Relaxed point defects in ZnInAsSe (R3m)

Each is one defect in a periodic cell, named by the atoms that it adds and removes. Nearby atoms may have rearranged, and its site needn't be the most stable one. Unless it was free, the lattice is the bulk crystal's, which may come from another functional.

One In vacancy (As16In15Se16Zn16), relaxed in r2SCAN+rVV10:
63
Lattice="8.3455 -4.8183 -6.7587 0 9.6366 -6.7587 8.3455 4.8183 6.7587" pbc="T T T"
As 8.346 2.4 -9.216
As 6.251 6.027 -9.216
As 10.44 6.027 -9.216
Zn 4.185 2.416 -6.756
Zn 12.506 2.416 -6.756
Zn 8.346 2.56 -6.776
Zn 6.39 5.947 -6.776
Zn 10.301 5.947 -6.776
Zn 8.346 9.622 -6.756
Se 8.346 -2.389 -6.03
Se 6.28 1.238 -5.984
Se 10.411 1.238 -5.984
Se 4.212 4.82 -5.984
Se 12.479 4.82 -5.984
Se 2.104 8.422 -6.03
Se 6.277 8.397 -5.984
Se 10.414 8.397 -5.984
Se 14.587 8.422 -6.03
Se 8.346 4.818 -5.837
In 8.346 -2.403 -3.379
In 2.092 8.429 -3.379
In 14.599 8.429 -3.379
In 2.107 1.217 -3.318
In 14.584 1.217 -3.318
In 6.332 1.378 -3.322
In 10.359 1.378 -3.322
In 4.36 4.794 -3.322
In 12.331 4.794 -3.322
In 6.373 8.282 -3.322
In 10.318 8.282 -3.322
In 8.346 12.021 -3.318
As 6.69 3.863 -2.492
As 10.001 3.863 -2.492
As 8.346 6.729 -2.492
As 4.236 0.045 -2.448
As 8.346 0.017 -2.428
As 12.455 0.045 -2.448
As 2.157 3.646 -2.448
As 14.534 3.646 -2.448
As 4.188 7.219 -2.428
As 12.503 7.219 -2.428
As 6.266 10.764 -2.448
As 10.425 10.764 -2.448
Zn 6.32 3.649 -0.084
Zn 10.371 3.649 -0.084
Zn 8.346 7.157 -0.084
Zn 4.22 -0.002 -0.017
Zn 12.471 -0.002 -0.017
Zn 2.109 3.656 -0.017
Zn 14.582 3.656 -0.017
Zn 6.234 10.801 -0.017
Zn 10.457 10.801 -0.017
Se 4.214 2.433 0.722
Se 12.477 2.433 0.722
Se 8.346 9.589 0.722
Se 8.346 2.393 0.797
Se 6.245 6.031 0.797
Se 10.446 6.031 0.797
In 4.184 2.416 3.385
In 12.507 2.416 3.385
In 8.346 9.623 3.385
As 8.346 4.818 4.324
Zn 8.346 4.818 6.745
